Relaxed surfaces of RbZr10N8O4 (P21/m)

Miller indices refer to the conventional cell with roughly a = 5.6 Å, b = 6.4 Å, c = 17.7 Å, beta = 95.6°. A slab's termination, or an adsorbate's site, needn't be the most stable one. Unless it was free, the lattice is the bulk crystal's, which may come from another functional.

A (20-1) slab (64 N, 32 O, 8 Rb and 80 Zr atoms), relaxed in r2SCAN with the first 68 atoms held:
184
Lattice="6.4326 0 0 0 35.2691 0 0 0 27.6256" pbc="T T F"
N 1.608 13.766 11.74
N 0.01 31.412 11.739
N 3.207 31.412 11.739
N 4.824 13.783 11.753
Zr 1.608 5.652 12.1
Zr 4.824 5.713 12.108
Zr 0.007 23.334 12.101
Zr 3.209 23.334 12.101
Rb 1.608 9.169 12.152
Zr 1.608 0.329 12.423
Zr 4.824 0.334 12.422
Zr 0 17.966 12.423
Zr 3.216 17.966 12.423
Zr 3.223 12.598 12.744
Zr 6.426 12.598 12.744
Rb 4.824 26.763 12.693
Zr 1.608 30.219 12.738
Zr 4.824 30.28 12.745
N 3.226 4.52 13.106
N 6.423 4.52 13.106
N 1.608 22.148 13.092
N 4.824 22.165 13.106
N 0.001 1.679 13.272
N 3.216 1.679 13.272
N 1.608 19.312 13.274
N 4.824 19.317 13.27
Zr 1.608 15.31 13.51
Zr 4.824 15.312 13.511
Zr 0.003 32.946 13.511
Zr 3.214 32.946 13.511
O 1.608 11.545 13.723
O 4.824 11.563 13.745
O 3.217 29.164 13.735
O 6.432 29.164 13.735
O 1.608 6.9 13.88
O 4.824 6.918 13.902
O 0.001 24.568 13.891
O 3.216 24.568 13.891
Zr 1.608 3.151 14.115
Zr 4.824 3.153 14.115
Zr 3.219 20.786 14.114
Zr 6.43 20.786 14.114
N 3.217 16.784 14.354
N 6.432 16.784 14.354
N 1.608 34.414 14.355
N 4.824 34.42 14.351
N 0.01 13.943 14.519
N 3.207 13.943 14.519
N 1.608 31.567 14.52
N 4.824 31.583 14.533
Zr 0.007 5.865 14.882
Zr 3.209 5.865 14.882
Zr 1.608 23.452 14.88
Zr 4.824 23.513 14.888
Rb 1.608 26.969 14.932
Zr 0 0.497 15.203
Zr 3.216 0.497 15.203
Zr 1.608 18.129 15.204
Zr 4.824 18.134 15.202
Rb 4.824 9.294 15.474
Zr 1.608 12.75 15.518
Zr 4.824 12.811 15.525
Zr 3.223 30.398 15.524
Zr 6.426 30.398 15.524
N 1.608 4.679 15.872
N 4.824 4.696 15.886
N 3.226 22.32 15.886
N 6.423 22.32 15.886
Zr 1.608 15.061 8.145
Zr 4.824 15.065 8.144
Zr 0.001 32.7 8.144
Zr 3.216 32.7 8.144
O 1.608 6.192 8.291
O 0.03 24.027 8.405
O 3.186 24.027 8.405
O 4.824 6.466 8.474
N 0 16.51 8.801
N 3.216 16.51 8.801
N 1.608 34.144 8.796
N 4.824 34.143 8.796
N 0.003 13.665 8.897
N 3.213 13.665 8.897
N 1.608 31.301 8.909
N 4.824 31.299 8.904
Rb 1.608 26.501 8.985
Zr 0.005 5.61 9.338
Zr 3.211 5.61 9.338
Zr 4.824 23.335 9.343
Zr 1.608 23.149 9.351
Zr 0.001 0.125 9.707
Zr 3.215 0.125 9.707
Zr 1.608 17.765 9.707
Zr 4.824 17.766 9.708
Rb 4.824 8.953 9.835
Zr 1.608 12.601 9.961
Zr 4.824 12.635 9.965
Zr 3.222 30.235 9.96
Zr 6.427 30.235 9.96
N 4.824 4.375 10.332
N 3.241 22.004 10.341
N 6.408 22.004 10.341
N 1.608 4.359 10.361
N 1.608 1.48 10.491
N 4.824 1.481 10.491
N 3.219 19.114 10.49
N 6.43 19.114 10.49
Zr 0.001 15.177 10.766
Zr 3.216 15.177 10.766
Zr 1.608 32.812 10.768
Zr 4.824 32.813 10.765
O 0.002 11.407 10.866
O 3.215 11.407 10.866
O 1.608 29.074 10.857
O 4.824 29.098 10.903
O 0.012 6.79 11.031
O 3.205 6.79 11.031
O 1.608 24.362 11.009
O 4.824 24.424 11.069
Zr 3.219 2.956 11.279
Zr 6.43 2.956 11.279
Zr 1.608 20.584 11.292
Zr 4.824 20.601 11.272
N 1.608 16.634 11.549
N 4.824 16.638 11.546
N -0.001 34.272 11.552
N 3.217 34.272 11.552
N 1.608 1.825 16.079
N 4.824 1.828 16.077
N 0.001 19.459 16.073
N 3.216 19.459 16.073
Zr 0.003 15.506 16.346
Zr 3.213 15.506 16.346
Zr 4.824 33.148 16.334
Zr 1.608 33.131 16.353
O 3.228 11.673 16.594
O 6.421 11.673 16.594
O 1.608 29.308 16.557
O 4.824 29.37 16.617
O 1.608 24.634 16.722
O 3.218 7.055 16.759
O 6.431 7.055 16.759
O 4.824 24.658 16.769
Zr 3.217 3.286 16.859
Zr 6.432 3.286 16.859
Zr 1.608 20.919 16.86
Zr 4.824 20.92 16.857
N 1.608 16.982 17.135
N 4.824 16.983 17.135
N 0.003 34.618 17.136
N 3.213 34.618 17.136
N 1.608 14.088 17.294
N 4.824 14.104 17.264
N 0.024 31.728 17.284
N 3.192 31.728 17.284
Zr 1.608 5.827 17.661
Zr 4.824 5.861 17.665
Zr 0.006 23.497 17.666
Zr 3.21 23.497 17.666
Rb 1.608 9.509 17.791
Zr 1.608 0.697 17.918
Zr 4.824 0.697 17.919
Zr 3.218 18.338 17.918
Zr 6.431 18.338 17.918
Zr 3.221 12.853 18.288
Zr 6.428 12.853 18.288
Zr 1.608 30.396 18.282
Zr 4.824 30.583 18.274
Rb 4.824 27.231 18.64
N 3.22 4.798 18.728
N 6.429 4.798 18.728
N 1.608 22.432 18.721
N 4.824 22.431 18.716
N 0 1.952 18.824
N 3.216 1.952 18.824
N 1.608 19.588 18.829
N 4.824 19.588 18.829
O 1.608 11.996 19.152
O 3.246 29.705 19.221
O 6.403 29.705 19.221
O 4.824 12.27 19.334
Zr 1.608 3.397 19.482
Zr 4.824 3.402 19.48
Zr 3.217 21.032 19.481
Zr 6.432 21.032 19.481
